Relaxed structures from a DFT study of these cases:
- Co vacancy in CoSi (P213)
- interstitial Si in CoSi (P213)
- interstitial Co in CoSi (P213)
- Si on Co's site in CoSi (P213)
- Si vacancy in CoSi (P213)
- Co on Si's site in CoSi (P213)

They can include metastable forms and reference structures, such as a clean host or a free molecule. Learned potentials proposed many of the starting structures, and made any amorphous part.

A periodic cell (Co107Si109), relaxed in r2SCAN:
216
Lattice="13.1487 0 0 0 13.1487 0 0 0 13.1487" pbc="T T T"
Co 5.05 0.644 0.619
Co 9.395 0.65 0.625
Co 0.619 5.05 0.644
Co 5.027 5.028 0.641
Co 9.413 5.017 0.636
Co 5.027 9.403 0.638
Co 9.404 9.404 0.641
Si 0.664 0.664 0.664
Si 5.904 2.89 0.683
Si 10.281 2.871 0.664
Si 1.587 3.045 0.688
Si 1.509 7.264 0.686
Si 5.897 7.26 0.685
Si 10.273 7.259 0.684
Co 0.625 9.395 0.65
Si 1.546 11.498 0.686
Si 5.898 11.634 0.682
Si 10.25 11.639 0.678
Si 7.264 0.686 1.509
Si 11.498 0.686 1.546
Co 12.61 2.701 1.525
Co 3.757 2.857 1.546
Si 2.891 5.099 1.528
Si 7.266 5.071 1.507
Si 11.638 5.074 1.502
Si 2.893 9.432 1.51
Si 7.26 9.447 1.507
Si 11.638 9.456 1.513
Co 12.539 11.698 1.51
Si 3.045 0.688 1.587
Co 8.135 2.833 1.551
Co 3.749 7.221 1.552
Co 8.131 7.213 1.551
Co 12.509 7.217 1.553
Co 3.75 11.591 1.551
Co 8.119 11.596 1.552
Co 1.525 12.61 2.701
Co 5.94 3.748 2.834
Co 10.343 3.731 2.807
Co 1.551 8.135 2.833
Co 5.936 8.127 2.832
Co 10.319 8.124 2.832
Co 5.933 12.513 2.827
Si 5.099 1.528 2.891
Si 9.432 1.51 2.893
Co 1.546 3.757 2.857
Si 0.683 5.904 2.89
Si 5.076 5.896 2.882
Si 9.452 5.884 2.874
Si 0.664 10.281 2.871
Si 5.071 10.271 2.878
Si 9.442 10.263 2.877
Co 10.286 12.486 2.851
Si 0.688 1.587 3.045
Co 7.221 1.552 3.749
Co 11.591 1.551 3.75
Si 3.707 3.707 3.707
Si 8.084 3.702 3.698
Si 12.456 3.71 3.701
Co 2.834 5.94 3.748
Co 7.218 5.934 3.744
Co 11.596 5.933 3.738
Si 3.698 8.084 3.702
Si 8.081 8.078 3.698
Si 12.46 8.082 3.699
Co 2.807 10.343 3.731
Co 7.21 10.314 3.745
Co 11.604 10.328 3.725
Si 3.701 12.456 3.71
Si 8.069 12.458 3.707
Si 12.451 12.474 3.702
Co 2.857 1.546 3.757
Co 0.644 0.619 5.05
Co 5.028 0.641 5.027
Co 9.403 0.638 5.027
Co 0.641 5.027 5.028
Co 5.026 5.026 5.026
Co 9.408 5.019 5.018
Co 0.636 9.413 5.017
Co 5.018 9.408 5.019
Co 9.406 9.404 5.021
Si 1.528 2.891 5.099
Si 5.896 2.882 5.076
Si 10.271 2.878 5.071
Si 1.507 7.266 5.071
Si 5.892 7.262 5.069
Si 10.271 7.257 5.067
Si 1.502 11.638 5.074
Si 5.889 11.641 5.072
Si 10.264 11.633 5.075
Si 2.89 0.683 5.904
Si 7.26 0.685 5.897
Si 11.634 0.682 5.898
Co 3.748 2.834 5.94
Co 8.127 2.832 5.936
Co 12.513 2.827 5.933
Si 2.882 5.076 5.896
Si 7.262 5.069 5.892
Si 11.641 5.072 5.889
Co 3.744 7.218 5.934
Co 8.127 7.213 5.934
Co 12.509 7.216 5.931
Si 7.259 9.449 5.89
Si 2.874 9.452 5.884
Si 11.639 9.451 5.884
Co 3.738 11.596 5.933
Co 8.121 11.595 5.939
Co 12.505 11.595 5.928
Co 1.552 3.749 7.221
Co 5.934 3.744 7.218
Co 10.314 3.745 7.21
Co 1.551 8.131 7.213
Co 5.934 8.127 7.213
Co 10.316 8.127 7.21
Co 1.553 12.509 7.217
Co 5.931 12.509 7.216
Co 10.312 12.506 7.214
Si 0.686 1.509 7.264
Si 5.071 1.507 7.266
Si 9.447 1.507 7.26
Si 0.685 5.897 7.26
Si 5.069 5.892 7.262
Si 9.449 5.89 7.259
Si 0.684 10.273 7.259
Si 5.067 10.271 7.257
Si 9.446 10.268 7.258
Co 2.833 1.551 8.135
Co 7.213 1.551 8.131
Co 11.596 1.552 8.119
Si 3.702 3.698 8.084
Si 8.078 3.698 8.081
Si 12.458 3.707 8.069
Co 2.832 5.936 8.127
Co 7.213 5.934 8.127
Co 11.595 5.939 8.121
Si 3.698 8.081 8.078
Si 8.079 8.079 8.079
Si 12.462 8.082 8.076
Co 2.832 10.319 8.124
Co 7.21 10.316 8.127
Co 11.595 10.317 8.121
Si 3.699 12.46 8.082
Si 8.076 12.462 8.082
Si 12.459 12.458 8.072
Co 0.65 0.625 9.395
Co 5.017 0.636 9.413
Co 9.404 0.641 9.404
Si 1.51 2.893 9.432
Si 10.263 2.877 9.442
Co 0.638 5.027 9.403
Co 5.019 5.018 9.408
Co 9.404 5.021 9.406
Si 1.507 7.26 9.447
Si 5.89 7.259 9.449
Si 10.268 7.258 9.446
Co 0.641 9.404 9.404
Co 5.021 9.406 9.404
Co 9.405 9.405 9.405
Si 10.263 11.637 9.442
Si 5.884 2.874 9.452
Si 1.513 11.638 9.456
Si 5.884 11.639 9.451
Si 2.871 0.664 10.281
Si 7.259 0.684 10.273
Si 11.639 0.678 10.25
Co 3.731 2.807 10.343
Co 8.124 2.832 10.319
Co 12.486 2.851 10.286
Si 2.878 5.071 10.271
Si 7.257 5.067 10.271
Si 11.633 5.075 10.264
Co 3.745 7.21 10.314
Co 8.127 7.21 10.316
Co 12.506 7.214 10.312
Si 2.877 9.442 10.263
Si 7.258 9.446 10.268
Si 11.637 9.442 10.263
Co 3.725 11.604 10.328
Co 8.121 11.595 10.317
Co 12.519 11.584 10.306
Si 0.686 1.546 11.498
Si 5.074 1.502 11.638
Si 9.456 1.513 11.638
Co 1.551 3.75 11.591
Co 5.933 3.738 11.596
Co 10.328 3.725 11.604
Si 0.682 5.898 11.634
Si 5.072 5.889 11.641
Si 9.451 5.884 11.639
Co 1.552 8.119 11.596
Co 5.939 8.121 11.595
Co 10.317 8.121 11.595
Si 0.678 10.25 11.639
Si 5.075 10.264 11.633
Si 9.442 10.263 11.637
Co 5.928 12.505 11.595
Co 10.306 12.519 11.584
Co 1.51 12.539 11.698
Si 12.41 12.41 12.41
Co 11.698 1.51 12.539
Co 7.217 1.553 12.509
Si 3.71 3.701 12.456
Si 8.082 3.699 12.46
Si 12.474 3.702 12.451
Co 2.827 5.933 12.513
Co 7.216 5.931 12.509
Co 11.595 5.928 12.505
Si 3.707 8.069 12.458
Si 8.082 8.076 12.462
Si 12.458 8.072 12.459
Co 2.851 10.286 12.486
Co 7.214 10.312 12.506
Co 11.584 10.306 12.519
Si 3.702 12.451 12.474
Si 8.072 12.459 12.458
Co 2.701 1.525 12.61
